Relaxed crystal structures

Tb2Tl (Pmmn), relaxed in r2SCAN:
{"group": "Pmmn", "origin": 2, "cell": {"a": 5.419, "b": 6.727, "c": 9.286}, "sites": [["Tb", "2a", 0.25, 0.25, 0.0772], ["Tb", "2b", 0.25, 0.75, 0.4074], ["Tb", "4e", 0.25, 0.5133, 0.7415], ["Tl", "2a", 0.25, 0.25, 0.4159], ["Tl", "2b", 0.25, 0.75, 0.0781]]}

Tb2Tl (P63/mmc), no spin, relaxed in r2SCAN:
{"group": "P6_3/mmc", "cell": {"a": 5.399, "c": 6.705}, "sites": [["Tb", "2a", 0, 0, 0], ["Tb", "2c", "1/3", "2/3", 0.25], ["Tl", "2d", "1/3", "2/3", 0.75]]}
